Relaxed point defects in SrZnAsF (P4/nmm)

Each is one defect in a periodic cell, named by the atoms that it adds and removes. Nearby atoms may have rearranged, and its site needn't be the most stable one. Unless it was free, the lattice is the bulk crystal's, which may come from another functional.

F in place of one Zn atom (As16F17Sr16Zn15, charge -1), relaxed in r2SCAN:
64
Lattice="-8.1959 -8.1959 0 8.1959 -8.1959 0 0 -8.1959 9.1222" pbc="T T T"
F -1.016 -15.363 0.046
F 1.027 -13.32 0.041
F -7.168 -9.211 0.043
F -3.075 -9.211 0.041
F 1.035 -9.185 0.003
F 5.112 -9.185 0.002
F -1.035 -7.168 0.045
F 3.072 -7.165 0.045
F -3.074 -5.123 0.04
Sr -3.058 -11.302 1.368
Sr 1.012 -11.235 1.38
Sr 5.133 -11.232 1.376
Sr 1.002 -7.165 1.424
Sr 5.142 -7.165 1.423
Sr 1.009 -3.103 1.372
Sr 1.058 -15.361 1.47
Sr -3.108 -7.165 1.465
F 3.075 -15.396 2.72
As -1.014 -17.418 3.049
As -1.035 -5.116 3.049
As -5.125 -13.34 3.095
As -1.008 -13.314 3.052
As 3.076 -12.911 3.06
As -5.121 -9.636 3.075
As -1.04 -9.222 3.052
As 3.071 -9.165 3.09
Zn -1.028 -19.465 4.57
Zn -3.03 -17.391 4.586
Zn 1.146 -17.379 4.569
Zn -0.994 -15.368 4.623
Zn 1.161 -13.366 4.567
Zn 4.998 -13.36 4.567
Zn -3.025 -13.335 4.584
Zn -1.022 -11.27 4.57
Zn -3.193 -9.185 4.578
Zn 0.978 -9.195 4.589
Zn -1.063 -7.167 4.623
Zn 0.979 -5.139 4.588
Zn -5.125 -15.361 4.666
Zn -5.127 -11.433 4.786
Zn 3.069 -11.104 4.755
As -3.087 -15.363 6.139
As 1.036 -15.37 6.057
As 5.109 -15.37 6.058
As 1.035 -7.168 6.137
As 0.988 -19.488 6.162
As -3.038 -11.294 6.163
As 0.997 -11.245 6.154
As 5.15 -11.245 6.153
Sr -1.027 -21.548 7.733
Sr -1.019 -17.377 7.736
Sr 3.073 -17.355 7.666
Sr -1.017 -13.353 7.734
Sr 3.073 -13.373 7.661
Sr -1.026 -9.182 7.737
Sr -5.123 -17.419 7.763
Sr -5.123 -13.311 7.766
F -1.021 -19.461 9.115
F 3.071 -19.404 9.087
F -5.124 -15.364 9.089
F 1.037 -13.347 9.119
F 5.113 -13.346 9.117
F -1.024 -11.269 9.115
F 3.072 -11.324 9.083

F in place of one Zn atom (As16F17Sr16Zn15, charge -3), loosely relaxed in r2SCAN:
64
Lattice="-8.1959 -8.1959 0 8.1959 -8.1959 0 0 -8.1959 9.1222" pbc="T T T"
F -3.097 -13.304 0.043
F 0.998 -13.313 0.044
F -1.06 -11.261 0.027
F -7.199 -9.221 0.04
F 5.099 -9.226 0.042
F 3.045 -7.168 0.037
F -1.059 -3.074 0.026
F -0.987 -15.365 0.105
Sr -3.093 -7.162 1.163
Sr 0.998 -11.235 1.428
Sr 0.99 -7.169 1.431
Sr 5.115 -7.168 1.424
Sr 0.997 -3.102 1.43
Sr 1.058 -15.367 1.526
Sr -3.121 -11.267 1.457
Sr 5.075 -11.261 1.455
As -5.142 -13.385 3.045
As 2.969 -13.123 2.983
As -5.234 -9.415 2.986
As 3.065 -9.15 3.04
As -1.063 -17.404 3.083
As -1.061 -13.329 3.081
As -1.021 -9.236 3.081
As -1.027 -5.103 3.079
F -3.341 -7.187 3.355
Zn 4.895 -13.583 4.51
Zn -5.173 -11.313 4.549
Zn -3.311 -8.972 4.534
Zn -3.101 -17.406 4.596
Zn 1.119 -17.309 4.57
Zn -5.141 -15.366 4.601
Zn 1.121 -13.423 4.569
Zn -3.104 -13.318 4.59
Zn -1.061 -11.254 4.595
Zn 7.124 -11.283 4.597
Zn 3.036 -11.228 4.551
Zn 1.011 -9.225 4.561
Zn 0.999 -5.125 4.57
Zn -1.051 -15.368 4.658
Zn -1.073 -7.176 4.662
As 0.99 -19.471 6.132
As 0.972 -15.368 6.132
As -3.112 -11.271 6.099
As 0.997 -11.259 6.134
As 5.082 -11.257 6.106
As 1.041 -7.174 6.135
As -3.13 -15.359 6.167
As 5.189 -15.36 6.305
Sr -5.174 -17.456 7.715
Sr -1.023 -17.43 7.673
Sr 3.069 -17.37 7.666
Sr 3.07 -13.358 7.667
Sr -5.177 -13.27 7.716
Sr -1.02 -13.295 7.67
Sr -1.047 -9.196 7.749
Sr -1.046 -21.531 7.752
F 3.045 -19.406 9.107
F -3.094 -17.468 9.081
F 1.013 -17.4 9.117
F -5.201 -15.363 9.089
F -1 -15.362 9.078
F -3.093 -13.252 9.075
F 1.012 -13.329 9.118
F 3.045 -11.319 9.107

F in place of one Zn atom (As16F17Sr16Zn15, charge -2, atomic moments summing to 0.6 μB), relaxed in r2SCAN:
64
Lattice="-8.1959 -8.1959 0 8.1959 -8.1959 0 0 -8.1959 9.1222" pbc="T T T"
F -1.024 -15.364 0.04
F 1.029 -13.312 0.043
F -1.024 -11.264 0.022
F -7.165 -9.219 0.044
F -3.077 -9.22 0.045
F 1.039 -9.195 0.004
F 5.11 -9.195 0.003
F -1.024 -7.168 0.036
F 3.072 -7.167 0.021
F -3.074 -5.114 0.042
F 1.04 -5.141 0.004
F 5.109 -5.142 0.002
F -1.022 -3.071 0.023
Sr -3.078 -11.301 1.405
Sr 1.028 -11.236 1.409
Sr 5.117 -11.231 1.405
Sr -3.106 -7.165 1.447
Sr 1.014 -7.167 1.425
Sr 5.131 -7.168 1.424
Sr 1.028 -3.101 1.408
Sr 1.058 -15.362 1.455
F 3.077 -15.382 2.565
As -1.009 -17.415 3.059
As -5.121 -13.398 3.072
As -1.011 -13.314 3.059
As 3.071 -12.885 3.099
As -5.124 -9.663 3.108
As -1.04 -9.22 3.06
As 3.075 -9.132 3.069
As -1.039 -5.119 3.059
Zn -1.027 -19.464 4.587
Zn -3.041 -17.39 4.58
Zn 1.171 -17.349 4.581
Zn -5.125 -15.366 4.639
Zn -0.996 -15.366 4.63
Zn 1.171 -13.381 4.576
Zn 4.975 -13.385 4.579
Zn -3.036 -13.34 4.586
Zn -1.026 -11.266 4.587
Zn -3.219 -9.157 4.581
Zn 0.994 -9.191 4.585
Zn -1.063 -7.169 4.631
Zn 0.992 -5.145 4.58
Zn -5.125 -11.469 4.729
Zn 3.069 -11.075 4.715
As -3.085 -15.366 6.142
As 1.01 -15.363 6.097
As 5.132 -15.367 6.1
As 1.032 -7.167 6.141
As 0.991 -19.498 6.163
As -3.038 -11.3 6.166
As 0.993 -11.231 6.161
As 5.151 -11.237 6.159
Sr -1.027 -21.535 7.736
Sr -5.122 -17.431 7.747
Sr -1.02 -17.391 7.737
Sr 3.074 -17.367 7.651
Sr 3.073 -13.361 7.65
Sr -1.017 -13.338 7.736
Sr -1.025 -9.194 7.738
Sr -5.121 -13.298 7.75
F -5.123 -15.364 9.02
F 3.071 -19.404 9.092
F 3.072 -11.323 9.092

As in place of one F atom (As17F15Sr16Zn16, charge -2), loosely relaxed in r2SCAN:
64
Lattice="-8.1959 -8.1959 0 8.1959 -8.1959 0 0 -8.1959 9.1222" pbc="T T T"
F 3.077 -11.16 0.035
F 5.102 -5.143 -0.001
F 3.078 -3.181 0.034
As -5.128 -7.17 0.05
Sr -3.06 -11.281 1.407
Sr 1.019 -11.255 1.405
Sr 5.137 -11.254 1.407
Sr 1.067 -7.169 1.436
Sr 5.091 -7.17 1.438
Sr 1.019 -3.084 1.405
Sr 0.761 -15.364 1.486
Sr -2.802 -7.17 1.461
As -1.043 -17.443 3.029
As -1.044 -13.284 3.029
As 3.083 -13.299 2.976
As -0.985 -9.25 3.028
As -5.116 -9.239 2.978
As -0.985 -5.086 3.033
As -5.116 -13.315 3.067
As 3.082 -9.221 3.063
Zn 1.054 -17.426 4.516
Zn 3.079 -15.367 4.482
Zn 1.059 -13.311 4.513
Zn 5.11 -13.302 4.518
Zn -3.082 -9.228 4.512
Zn -1.027 -19.46 4.579
Zn -3.065 -17.396 4.581
Zn -5.123 -15.367 4.637
Zn -1.084 -15.361 4.558
Zn -7.162 -13.325 4.587
Zn -3.068 -13.331 4.586
Zn -1.029 -11.271 4.576
Zn 3.082 -11.334 4.571
Zn -5.121 -11.2 4.574
Zn 1.034 -9.209 4.577
Zn -0.978 -7.168 4.569
As 1.036 -15.367 6.04
As 5.115 -15.366 6.047
As 1.001 -19.441 6.099
As -3.054 -15.366 6.129
As 1.002 -11.293 6.091
As 5.151 -11.287 6.104
As -3.047 -11.244 6.101
As 1 -7.172 6.115
Sr -1.043 -21.503 7.705
Sr -5.129 -17.634 7.653
Sr -0.996 -17.428 7.701
Sr 3.079 -17.386 7.681
Sr -0.995 -13.304 7.701
Sr 3.08 -13.346 7.681
Sr -5.126 -13.097 7.652
Sr -1.043 -9.23 7.704
F 0.855 -21.346 9.107
F -1.021 -19.464 9.121
F -2.889 -17.575 9.12
F 1.056 -17.392 9.116
F 5.102 -17.393 9.121
F -0.889 -15.366 9.069
F 3.077 -15.366 9.12
F 7.05 -15.367 9.077
F 1.056 -13.339 9.117
F -2.889 -13.154 9.117
F -1.021 -11.268 9.121
F 0.86 -9.392 9.097

As in place of one F atom (As17F15Sr16Zn16, charge -1, atomic moments summing to 0.5 μB), loosely relaxed in r2SCAN:
64
Lattice="-8.1959 -8.1959 0 8.1959 -8.1959 0 0 -8.1959 9.1222" pbc="T T T"
F -1.016 -11.275 -0.001
F 3.074 -11.156 0.039
As -5.092 -7.183 0.037
F 3.076 -3.186 0.04
F -1.018 -3.066 -0.001
Sr 0.758 -15.357 1.447
Sr -3.055 -11.287 1.406
Sr 1.014 -11.251 1.412
Sr 5.139 -11.25 1.406
Sr 1.085 -7.169 1.427
Sr 5.082 -7.169 1.426
Sr 1.015 -3.089 1.41
Sr -2.745 -7.168 1.465
As 3.077 -13.314 2.961
As -5.118 -9.213 2.952
As -0.98 -9.239 3.045
As -0.974 -5.095 3.048
As -1.067 -17.419 3.053
As -5.114 -13.325 3.058
As -1.063 -13.316 3.056
As 3.084 -9.21 3.058
Zn 1.052 -17.4 4.496
Zn 3.076 -15.363 4.488
Zn 1.052 -13.328 4.508
Zn 5.109 -13.321 4.499
Zn 3.075 -11.329 4.539
Zn -5.119 -11.206 4.533
Zn -3.088 -9.208 4.502
Zn -1.027 -19.459 4.577
Zn -3.091 -17.393 4.604
Zn -5.125 -15.366 4.639
Zn -1.08 -15.37 4.617
Zn -7.147 -13.328 4.586
Zn -3.09 -13.339 4.602
Zn -1.032 -11.273 4.573
Zn 1.046 -9.204 4.577
Zn -0.978 -7.166 4.605
As 1.02 -19.423 6.069
As 1.041 -15.368 6.054
As 5.109 -15.362 6.054
As 1.009 -11.302 6.069
As 5.131 -11.306 6.08
As -3.071 -11.23 6.079
As 1.014 -7.171 6.134
As -3.092 -15.365 6.179
Sr -1.047 -21.5 7.698
Sr -5.14 -17.682 7.655
Sr -0.99 -17.434 7.702
Sr 3.078 -17.372 7.689
Sr 3.079 -13.359 7.689
Sr -0.989 -13.299 7.701
Sr -5.141 -13.067 7.671
Sr -1.044 -9.23 7.7
F 0.863 -21.353 9.11
F -2.887 -17.58 9.116
F 1.053 -17.399 9.121
F 5.108 -17.396 9.116
F -0.878 -15.366 9.065
F 3.08 -15.365 9.119
F 7.055 -15.365 9.075
F 1.054 -13.332 9.12
F 5.109 -13.335 9.116
F -2.893 -13.155 9.111
F 0.868 -9.381 9.106

As in place of one Sr atom (As17F16Sr15Zn16, charge +1), loosely relaxed in r2SCAN:
64
Lattice="-8.1959 -8.1959 0 8.1959 -8.1959 0 0 -8.1959 9.1222" pbc="T T T"
F -1.047 -11.274 0.014
F -1.047 -3.069 0.013
F 7.115 -7.17 0.06
Sr 4.976 -7.171 1.341
Sr -3.091 -11.251 1.373
Sr 1.047 -11.291 1.365
Sr 5.107 -11.285 1.373
Sr -3.145 -7.172 1.362
Sr 0.997 -7.171 1.36
Sr 1.046 -3.049 1.366
As 0.129 -15.367 2.044
As -0.976 -17.27 2.986
As -0.976 -13.456 2.982
As -5.106 -13.327 2.978
As 3.083 -13.316 2.968
As -5.11 -9.224 2.971
As -1.011 -9.233 2.998
As 3.092 -9.214 2.977
As -1.018 -5.107 2.998
Zn 1.123 -17.401 4.543
Zn -3.11 -17.336 4.538
Zn 3.075 -15.368 4.484
Zn -3.109 -13.394 4.536
Zn 1.124 -13.332 4.546
Zn 5.086 -13.326 4.508
Zn -5.078 -11.261 4.486
Zn 3.118 -11.279 4.489
Zn -3.104 -9.209 4.508
Zn 1.073 -9.188 4.516
Zn 3.055 -7.174 4.542
Zn 1.068 -5.157 4.511
Zn -1.038 -7.172 4.577
Zn 7.212 -11.514 4.725
Zn -0.987 -11.028 4.722
Zn -1.042 -15.365 4.818
As 1.067 -19.442 6.048
As -3.034 -11.339 6.032
As 5.166 -11.198 6.03
As -3.108 -15.365 6.128
As 1.054 -15.367 6.106
As 5.112 -15.365 6.077
As 1.065 -11.291 6.051
As 1.021 -7.172 6.069
Sr -1.028 -17.433 7.744
Sr 3.079 -17.429 7.695
Sr -1.028 -13.302 7.744
Sr 3.079 -13.304 7.695
Sr -1.001 -21.536 7.761
Sr -5.163 -17.381 7.791
Sr -5.164 -13.353 7.794
Sr -1.002 -9.199 7.761
F 0.992 -21.363 9.018
F -4.982 -15.368 9
F 0.994 -9.375 9.013
F 3.098 -19.44 9.096
F -3.059 -17.441 9.115
F 1.03 -17.427 9.1
F 5.116 -17.418 9.105
F -1.042 -15.367 9.11
F 3.022 -15.367 9.051
F -3.059 -13.293 9.115
F 1.03 -13.307 9.099
F 5.116 -13.315 9.105
F 3.097 -11.294 9.096

As in place of one Sr atom (As17F16Sr15Zn16, charge -1), relaxed in r2SCAN:
64
Lattice="-8.1959 -8.1959 0 8.1959 -8.1959 0 0 -8.1959 9.1222" pbc="T T T"
F 1.017 -9.22 0.021
F -1.041 -7.148 0.009
F 3.07 -7.149 0.005
Sr 1.016 -3 1.318
Sr -3.057 -11.283 1.365
Sr 1.013 -11.332 1.4
Sr 5.088 -11.277 1.368
Sr -3.139 -7.166 1.363
Sr 1.015 -7.157 1.387
Sr 5.167 -7.162 1.365
As 1.035 -16.255 2.395
As -1.095 -17.485 3.002
As -5.129 -13.314 2.98
As -1.047 -13.332 2.997
As 3.083 -13.323 2.986
As -5.052 -9.32 2.98
As -1.078 -9.214 3.021
As 3.109 -9.211 3.019
As -1.026 -5.114 2.973
Zn -5.123 -15.33 4.541
Zn -3.074 -13.264 4.502
Zn 1.021 -13.321 4.465
Zn 5.112 -13.255 4.488
Zn -1.063 -11.293 4.538
Zn 3.09 -11.289 4.53
Zn 1.017 -9.213 4.54
Zn -1.046 -7.132 4.537
Zn 1.021 -5.116 4.488
Zn -1.023 -15.317 4.572
Zn 3.03 -15.311 4.555
Zn -5.151 -11.303 4.571
Zn 7.179 -11.302 4.568
Zn -3.118 -17.326 4.673
Zn 1.023 -17.321 4.733
Zn -3.062 -9.133 4.661
As 1.018 -11.283 6.019
As 1.014 -7.14 6.037
As 1.015 -19.427 6.067
As -3.076 -15.279 6.106
As 5.094 -15.27 6.085
As -3.118 -11.223 6.095
As 5.146 -11.217 6.089
As 1.009 -15.308 6.177
Sr -5.128 -17.374 7.715
Sr -1.028 -17.392 7.737
Sr 3.061 -17.391 7.735
Sr -1.036 -13.283 7.725
Sr 3.066 -13.284 7.718
Sr -1.038 -9.181 7.706
Sr -0.994 -21.539 7.766
Sr -5.171 -13.341 7.775
F 1.013 -9.521 8.755
F 1.013 -21.328 8.987
F -4.972 -15.378 8.985
F 6.997 -15.377 8.978
F -5.083 -19.469 9.098
F -1.033 -19.435 9.117
F 3.062 -19.43 9.12
F -3.051 -17.429 9.101
F 5.086 -17.423 9.101
F -3.073 -13.293 9.107
F 1.017 -13.295 9.11
F 5.105 -13.296 9.1
F -1.086 -11.268 9.105

As in place of one Sr atom (As17F16Sr15Zn16, charge -3), loosely relaxed in r2SCAN:
64
Lattice="-8.1959 -8.1959 0 8.1959 -8.1959 0 0 -8.1959 9.1222" pbc="T T T"
F -1.049 -11.3 0.082
F 1.012 -9.282 0.076
F -3.105 -9.245 0.088
F -1.092 -7.18 0.082
Sr 5.243 -11.139 1.154
Sr -3.117 -11.311 1.433
Sr 1.005 -7.186 1.413
Sr 5.163 -7.153 1.373
Sr 1.039 -3.033 1.37
Sr 1.074 -11.428 1.467
Sr -3.25 -7.117 1.49
As 2.03 -14.471 2.656
As 3.609 -12.706 2.931
As -1.038 -17.423 2.983
As -5.157 -13.367 2.988
As -1.054 -9.245 3.016
As 3.086 -9.156 3.005
As -0.944 -5.107 2.997
As -1.256 -13.301 3.068
As -5.135 -9.473 3.08
Zn 0.976 -17.504 4.524
Zn -1.101 -15.407 4.527
Zn 0.826 -13.519 4.542
Zn 7.14 -11.256 4.536
Zn -3.118 -9.305 4.546
Zn 1.018 -9.258 4.493
Zn 5.135 -9.243 4.527
Zn -1.056 -7.169 4.505
Zn 3.057 -7.17 4.495
Zn 1.035 -5.149 4.509
Zn 2.899 -15.596 4.603
Zn -3.18 -13.314 4.59
Zn 5.24 -13.252 4.617
Zn -5.123 -11.406 4.585
Zn -1.116 -11.306 4.57
Zn 3.1 -11.132 4.663
As 5.007 -15.343 5.969
As 1.019 -11.401 5.985
As 0.989 -7.219 6.042
As 0.987 -19.52 6.083
As -3.112 -15.393 6.079
As 0.872 -15.52 6.202
As -3.087 -11.268 6.194
As 5.173 -11.213 6.196
Sr -1.01 -21.527 7.747
Sr -5.129 -17.408 7.747
Sr 2.998 -17.42 7.681
Sr -1.032 -13.394 7.689
Sr -5.145 -13.339 7.723
Sr 3.05 -13.342 7.657
Sr -0.965 -9.165 7.665
Sr -1.066 -17.451 7.842
F 1.023 -21.313 8.914
F -4.896 -15.369 8.894
F 6.987 -15.365 8.942
F 1.032 -9.407 8.937
F 5.1 -17.324 8.981
F -0.938 -11.294 8.991
F 3.084 -19.418 9.051
F 3.045 -15.371 9.102
F -3.034 -13.298 9.065
F 1.022 -13.346 9.098
F 5.07 -13.316 9.084
F 3.077 -11.325 9.089

As in place of one Sr atom (As17F16Sr15Zn16, charge -2, atomic moments summing to 0.6 μB), loosely relaxed in r2SCAN:
64
Lattice="-8.1959 -8.1959 0 8.1959 -8.1959 0 0 -8.1959 9.1222" pbc="T T T"
F -1.056 -11.298 0.069
F 1.015 -9.262 0.057
F -3.101 -9.248 0.075
F -1.077 -7.181 0.072
Sr 5.229 -11.151 1.184
Sr 1.06 -11.363 1.408
Sr -3.103 -11.298 1.435
Sr 1.014 -7.179 1.404
Sr 5.185 -7.165 1.366
Sr -3.182 -7.131 1.428
Sr 1.031 -3.012 1.37
As 1.901 -14.536 2.637
As 3.495 -12.833 2.835
As -1.043 -17.426 2.991
As -5.127 -13.34 2.992
As -1.045 -9.24 3
As 3.091 -9.178 2.994
As -0.982 -5.106 2.995
As -1.149 -13.322 3.058
As -5.141 -9.369 3.056
Zn 0.96 -17.51 4.53
Zn -1.102 -15.428 4.55
Zn 7.128 -11.264 4.544
Zn -3.106 -9.282 4.525
Zn 1.024 -9.261 4.48
Zn 5.129 -9.252 4.529
Zn -1.068 -7.174 4.502
Zn 3.062 -7.178 4.505
Zn 1.029 -5.144 4.51
Zn -3.137 -13.322 4.591
Zn 5.168 -13.267 4.587
Zn -5.117 -11.353 4.585
Zn -1.07 -11.301 4.553
Zn 3.114 -11.19 4.62
Zn 2.848 -15.571 4.673
Zn 0.854 -13.527 4.668
As 4.989 -15.338 5.977
As 1.05 -11.395 6.006
As 0.984 -7.223 6.028
As 0.998 -19.518 6.076
As -3.118 -15.393 6.082
As 0.857 -15.527 6.25
As -3.067 -11.267 6.152
As 5.149 -11.245 6.176
Sr -1.003 -21.534 7.749
Sr 3.019 -17.416 7.69
Sr -1.026 -13.372 7.707
Sr -5.139 -13.336 7.726
Sr 3.064 -13.331 7.712
Sr -0.971 -9.172 7.669
Sr -1.072 -17.46 7.83
Sr -5.139 -17.398 7.76
F 1.032 -21.306 8.92
F -4.909 -15.358 8.923
F 6.988 -15.371 8.929
F 1.023 -9.404 8.934
F 3.096 -19.412 9.041
F 5.111 -17.345 8.993
F -0.956 -11.282 9.009
F 3.06 -15.372 9.118
F -3.028 -13.291 9.054
F 1.023 -13.331 9.118
F 5.09 -13.309 9.11
F 3.084 -11.306 9.117

Sr in place of one F atom (As16F15Sr17Zn16, charge +3), loosely relaxed in r2SCAN:
64
Lattice="-8.1959 -8.1959 0 8.1959 -8.1959 0 0 -8.1959 9.1222" pbc="T T T"
F -1.024 -7.171 0.033
F -1.048 -15.368 0.057
Sr 1.039 -11.29 1.338
Sr 1.039 -3.053 1.338
Sr 5.071 -11.288 1.351
Sr -3.124 -11.248 1.355
Sr 1.067 -7.172 1.387
Sr 5.046 -7.172 1.393
Sr -2.677 -7.176 1.804
Sr 0.586 -15.37 1.852
As 3.059 -13.409 2.935
As -5.135 -9.131 2.934
As -5.137 -13.279 3.021
As 3.062 -9.255 3.022
As -0.95 -9.24 3.045
As -0.953 -5.098 3.046
As -1.127 -17.454 3.053
As -1.13 -13.283 3.052
Zn 0.992 -17.386 4.508
Zn 0.99 -13.352 4.508
Zn 5.135 -13.363 4.504
Zn 3.055 -11.377 4.469
Zn -1.034 -11.262 4.545
Zn 7.157 -11.28 4.55
Zn -5.139 -11.16 4.475
Zn -3.057 -9.175 4.508
Zn 3.054 -7.169 4.522
Zn 3.067 -15.369 4.585
Zn -7.147 -13.293 4.56
Zn -3.128 -13.289 4.56
Zn 1.054 -9.241 4.561
Zn 5.072 -9.249 4.564
Zn -1.148 -15.369 4.658
Zn -0.939 -7.169 4.657
As 0.977 -19.38 6.042
As 0.979 -11.352 6.042
As 5.143 -11.365 6.037
As -3.048 -11.176 6.037
As 0.976 -15.372 6.061
As 5.146 -15.366 6.076
As -3.19 -15.368 6.16
As 1.111 -7.172 6.17
Sr -5.119 -12.902 7.27
Sr 3.074 -9.642 7.268
Sr -1.055 -17.385 7.736
Sr 3.064 -17.357 7.699
Sr -1.054 -13.35 7.734
Sr 3.064 -13.377 7.7
Sr -1.013 -21.542 7.758
Sr -1.013 -9.193 7.757
F 3.063 -19.451 9.047
F 3.063 -11.284 9.049
F 1.287 -21.796 9.117
F -1.05 -19.454 9.11
F 1.009 -17.418 9.097
F 5.112 -17.418 9.108
F -6.908 -17.135 9.115
F -3.418 -17.092 9.101
Sr -5.196 -15.366 9.096
F 3.059 -15.367 9.106
F -3.416 -13.644 9.106
F 1.009 -13.318 9.098
F 5.111 -13.317 9.111
F -1.049 -11.281 9.11

Sr in place of one As atom (As15F16Sr17Zn16, charge +1), loosely relaxed in r2SCAN:
64
Lattice="-8.1959 -8.1959 0 8.1959 -8.1959 0 0 -8.1959 9.1222" pbc="T T T"
F -3.012 -13.298 0.035
F -1.053 -11.295 0.02
F 3.092 -11.289 0.006
F -5.102 -11.246 0.017
F -3.14 -9.246 0.036
F 5.182 -9.236 0.025
F -3.138 -5.101 0.026
F -1.05 -3.051 0.008
Sr 1.026 -15.367 1.429
Sr 1.025 -11.267 1.36
Sr -3.107 -7.171 1.381
Sr 5.156 -7.172 1.392
Sr 1.021 -3.075 1.359
Sr -3.078 -11.27 1.498
Sr 5.118 -11.267 1.485
Sr 1.02 -7.173 1.615
As -1.024 -17.404 2.996
As -0.989 -13.362 3.036
As -5.134 -13.329 2.982
As 3.076 -13.34 3.006
As -5.156 -9.166 3.047
As -1.009 -9.209 2.981
As 3.057 -9.201 2.981
As -1.004 -5.143 2.98
Zn -3.045 -17.334 4.485
Zn -3.041 -13.403 4.49
Zn 5.107 -13.401 4.492
Zn -0.981 -11.293 4.484
Zn 3.035 -11.29 4.482
Zn 7.213 -11.252 4.476
Zn -5.165 -11.24 4.484
Zn 1.029 -9.248 4.519
Zn -3.094 -9.129 4.494
Zn 1.027 -5.092 4.516
Zn 0.985 -17.247 4.578
Zn -5.128 -15.365 4.582
Zn 1.063 -13.483 4.579
Zn -1.014 -7.172 4.581
Zn -0.837 -15.396 4.869
Zn 2.883 -15.338 4.892
As -3.07 -11.269 5.96
As 5.129 -11.265 5.958
As 1.024 -19.367 6.076
As -3.148 -15.371 6.104
As 5.212 -15.364 6.108
As 1.026 -11.363 6.078
As 1.03 -7.17 6.058
Sr 1.013 -15.37 7.421
Sr 3.349 -17.612 7.645
Sr -1.301 -13.115 7.648
Sr 3.344 -13.122 7.648
Sr -0.984 -21.542 7.707
Sr -1.298 -17.621 7.65
Sr -5.162 -17.39 7.7
Sr -5.163 -13.345 7.699
Sr -0.982 -9.189 7.707
F 1.023 -17.306 8.853
F -0.957 -15.368 8.886
F 2.994 -15.369 8.879
F 1.019 -13.432 8.851
F -1.004 -23.561 9.114
F 1.027 -21.51 9.106
F -5.14 -15.368 9.107
F 1.029 -9.225 9.106

Sr in place of one As atom (As15F16Sr17Zn16, charge +3), loosely relaxed in r2SCAN:
64
Lattice="-8.1959 -8.1959 0 8.1959 -8.1959 0 0 -8.1959 9.1222" pbc="T T T"
F -3.012 -13.297 0.062
F -1.053 -11.326 0.059
F 3.097 -11.331 0.064
F -5.098 -11.207 0.065
F -3.128 -9.249 0.064
F 5.182 -9.241 0.062
F -3.13 -5.094 0.064
F -1.052 -3.016 0.06
Sr 1.023 -15.368 1.351
Sr 1.021 -11.283 1.378
Sr -3.084 -7.171 1.371
Sr 5.137 -7.172 1.381
Sr 1.02 -3.056 1.382
Sr -3.073 -11.269 1.525
Sr 5.123 -11.268 1.525
Sr 1.018 -7.175 1.598
As -0.993 -17.394 3.01
As -5.129 -13.325 3.006
As -0.994 -13.342 3.008
As 3.033 -13.342 3.009
As -5.156 -9.196 3.008
As -1.017 -9.213 3.01
As 3.07 -9.212 3.01
As -1.019 -5.133 3.009
Zn -0.981 -19.448 4.532
Zn -3.053 -17.366 4.513
Zn 1.023 -17.283 4.534
Zn -0.908 -15.369 4.522
Zn 2.967 -15.366 4.505
Zn -3.055 -13.359 4.51
Zn 1.017 -13.449 4.534
Zn 5.105 -13.368 4.509
Zn -7.169 -13.285 4.535
Zn -5.166 -11.253 4.533
Zn -0.98 -11.287 4.528
Zn 3.03 -11.287 4.533
Zn 1.03 -9.251 4.535
Zn -3.09 -9.178 4.511
Zn -5.087 -15.362 4.552
Zn -1.062 -7.174 4.551
As -3.07 -11.271 5.989
As 5.124 -11.269 5.986
As 1.029 -19.346 6.095
As -2.94 -15.362 6.106
As 4.983 -15.367 6.104
As 1.027 -11.392 6.095
As 1.023 -7.169 6.067
Sr 1.04 -15.368 7.34
Sr -0.999 -21.541 7.715
Sr -1.278 -17.668 7.727
Sr 3.326 -17.671 7.74
Sr -5.145 -17.387 7.715
Sr -5.148 -13.347 7.716
Sr -1.283 -13.063 7.726
Sr 3.332 -13.058 7.736
Sr -1.001 -9.194 7.716
F 1.024 -17.286 8.824
F -0.885 -15.366 8.836
F 2.937 -15.364 8.844
F 1.024 -13.446 8.822
F 1.024 -21.506 9.088
F -5.111 -15.367 9.091
F 7.162 -15.367 9.092
F 1.025 -9.229 9.087

Sr in place of one As atom (As15F16Sr17Zn16, charge -1), loosely relaxed in r2SCAN:
64
Lattice="-8.1959 -8.1959 0 8.1959 -8.1959 0 0 -8.1959 9.1222" pbc="T T T"
F -1.004 -15.383 0.018
F -3.017 -13.29 0.006
F 1.029 -13.35 0.009
F -5.091 -11.235 0.012
F -3.094 -9.217 0.004
F -5.138 -7.187 0.01
F -3.13 -5.087 0.007
F -1.064 -3.037 0.008
Sr 1.024 -11.276 1.377
Sr -3.104 -7.151 1.395
Sr 5.153 -7.153 1.406
Sr 1.02 -3.053 1.391
Sr 1.026 -15.361 1.517
Sr -3.06 -11.236 1.48
Sr 5.102 -11.229 1.477
Sr 1.017 -7.145 1.604
As -1.026 -13.244 2.935
As 3.073 -13.24 2.942
As -0.99 -17.38 3.041
As -5.135 -13.322 2.979
As -1.003 -9.17 2.986
As 3.046 -9.165 2.986
As -1.012 -5.13 2.978
As -5.163 -9.169 3.057
Zn -3.006 -13.397 4.44
Zn 5.062 -13.396 4.448
Zn -0.929 -19.436 4.48
Zn -3.031 -17.334 4.461
Zn -0.96 -11.298 4.475
Zn 3.011 -11.294 4.484
Zn -5.217 -11.238 4.487
Zn 1.025 -9.292 4.547
Zn -3.111 -9.132 4.468
Zn 1.027 -5.227 4.54
Zn -5.124 -15.361 4.585
Zn -1.015 -7.166 4.583
Zn 1.033 -13.608 4.655
Zn -0.744 -15.442 4.911
Zn 2.797 -15.435 4.951
Zn 1.028 -17.269 5.089
As -3.076 -11.26 5.943
As 5.132 -11.259 5.946
As 1.022 -19.686 6.099
As -3.117 -15.353 6.079
As 5.186 -15.353 6.083
As 1.027 -11.346 6.103
As 1.032 -7.28 6.084
Sr 1.009 -15.238 7.447
Sr -1.211 -17.624 7.601
Sr 3.26 -17.621 7.599
Sr -1.306 -13.094 7.61
Sr 3.357 -13.098 7.607
Sr -0.97 -21.577 7.712
Sr -5.147 -17.393 7.701
Sr -5.173 -13.378 7.706
Sr -0.994 -9.193 7.707
F 1.021 -17.262 8.876
F -0.965 -15.326 8.89
F 2.999 -15.323 8.878
F 1.02 -13.348 8.976
F -1.031 -19.482 9.101
F 3.072 -19.481 9.096
F 5.139 -17.402 9.119
F 1.03 -9.219 9.113
